Relaxed structures: Pnnm In4Te3(010) on F-43m YNiBi(110)

1 cell of In4Te3(010) on 2 of YNiBi(110), with [001] along [1-10]; the film is strained by +2.1% and +0.2% in the plane and −1.4% along its normal. The learned potential PET-MAD placed the film on the substrate, for up to three pairs of terminations. DFT then relaxed up to 6 Å on each side of the interface, with the rest of the substrate held and the rest of the film rigid, and the same atoms of each slab alone.

The interface (20 Bi, 24 In, 20 Ni, 18 Te and 20 Y atoms), relaxed in r2SCAN+rVV10:
102
Lattice="4.5449 0 0 0 12.855 0 0 0 60.48" pbc="T T F"
Bi 2.272 0.04 6.684
Bi 2.272 6.468 6.684
Y 2.27 3.206 6.855
Y 2.27 9.633 6.855
Ni 4.541 1.529 7.009
Ni 4.541 7.956 7.009
Bi 4.542 3.231 9.092
Ni 2.272 4.821 9.061
Y 4.544 6.426 9.071
Bi 4.542 9.659 9.092
Ni 2.272 11.249 9.061
Y 4.544 12.854 9.071
Bi 2.272 0 11.369
Ni 0 1.607 11.369
Y 2.272 3.214 11.369
Bi 2.272 6.427 11.369
Ni 0 8.034 11.369
Y 2.272 9.641 11.369
Y 0 0 13.641
Bi 0 3.214 13.641
Ni 2.272 4.821 13.641
Y 0 6.427 13.641
Bi 0 9.641 13.641
Ni 2.272 11.248 13.641
Bi 2.272 0 15.914
Ni 0 1.607 15.914
Y 2.272 3.214 15.914
Bi 2.272 6.427 15.914
Ni 0 8.034 15.914
Y 2.272 9.641 15.914
Y 0 0 18.186
Bi 0 3.214 18.186
Ni 2.272 4.821 18.186
Y 0 6.427 18.186
Bi 0 9.641 18.186
Ni 2.272 11.248 18.186
Bi 2.272 0 20.459
Ni 0 1.607 20.459
Y 2.272 3.214 20.459
Bi 2.272 6.427 20.459
Ni 0 8.034 20.459
Y 2.272 9.641 20.459
Bi 4.541 3.196 22.742
Ni 2.269 4.82 22.734
Y 4.542 6.398 22.742
Bi 4.543 9.624 22.705
Ni 2.271 11.247 22.717
Y 4.544 12.849 22.758
Y 2.268 9.603 24.938
Bi 2.274 0.004 25.04
Y 2.263 3.189 25.042
Bi 2.266 6.403 25.027
Ni 4.54 7.986 24.99
Ni 4.54 1.577 25.064
Bi 4.527 9.7 27.146
Ni 2.262 11.25 27.131
Ni 2.247 4.787 27.244
Bi 4.527 3.275 27.321
Y 0.018 0.086 27.448
Y 4.527 6.449 27.412
Te 2.279 6.141 29.483
In 2.42 11.4 29.589
In 1.21 8.793 29.712
Te 0.001 0.197 30.729
In 4.234 8.816 32.138
Te 4.4 3.811 32.481
In 2.254 0.081 32.789
Te 2.073 10.194 33.555
In 4.364 6.384 33.672
In 2.129 2.667 33.919
Te 2.094 6.572 35.517
Te 4.369 0.095 35.798
In 4.371 9.812 35.898
In 2.095 3.824 36.458
In 2.097 0.172 37.555
In 4.369 7.04 38.1
Te 4.368 3.897 38.21
Te 2.095 10.279 38.502
In 2.098 1.697 39.888
In 4.367 10.443 40.332
Te 2.095 6.713 40.517
Te 4.369 0.282 41.276
In 2.099 4.019 41.467
In 4.367 8.113 41.908
Te 4.371 3.853 43.295
Te 2.098 10.329 43.588
In 2.096 0.613 43.694
In 4.37 6.601 44.246
In 4.369 10.257 45.339
In 2.097 3.382 45.889
Te 2.098 6.522 46.001
Te 4.372 0.146 46.286
In 4.377 8.956 47.804
In 2.096 12.75 48.117
Te 4.369 3.682 48.276
In 4.373 6.433 49.052
Te 2.104 10.149 49.232
In 2.098 2.306 49.616
Te 2.099 6.503 50.984
In 2.096 3.749 52.001
In 4.369 6.905 53.295
Te 4.367 3.8 53.722

The strained slab of Pnnm In4Te3(010) alone (24 In and 18 Te atoms), relaxed in r2SCAN+rVV10:
42
Lattice="4.5449 0 0 0 12.855 0 0 0 40.32" pbc="T T F"
Te 2.082 10.122 7.351
In 2.081 0.332 7.7
In 4.355 10.101 9.073
Te 4.355 0.007 10.048
In 4.356 8.641 11.445
Te 4.358 3.669 11.824
In 2.082 12.785 11.966
Te 2.084 10.051 12.762
In 4.354 6.245 12.963
In 2.087 2.449 13.236
Te 2.081 6.47 14.783
Te 4.356 12.847 15.064
In 4.358 9.709 15.164
In 2.082 3.721 15.723
In 2.084 0.069 16.821
In 4.356 6.937 17.366
Te 4.355 3.794 17.476
Te 2.082 10.177 17.768
In 2.085 1.595 19.154
In 4.354 10.341 19.598
Te 2.083 6.61 19.783
Te 4.357 0.179 20.542
In 2.086 3.916 20.733
In 4.354 8.01 21.174
Te 4.359 3.75 22.56
Te 2.085 10.226 22.854
In 2.083 0.51 22.959
In 4.357 6.498 23.512
In 4.356 10.154 24.605
In 2.085 3.279 25.155
Te 2.085 6.42 25.267
Te 4.36 0.043 25.552
In 4.364 8.853 27.07
In 2.083 12.647 27.383
Te 4.357 3.58 27.542
In 4.36 6.33 28.317
Te 2.091 10.046 28.498
In 2.085 2.203 28.882
Te 2.086 6.4 30.25
In 2.083 3.646 31.267
In 4.356 6.802 32.561
Te 4.355 3.697 32.988
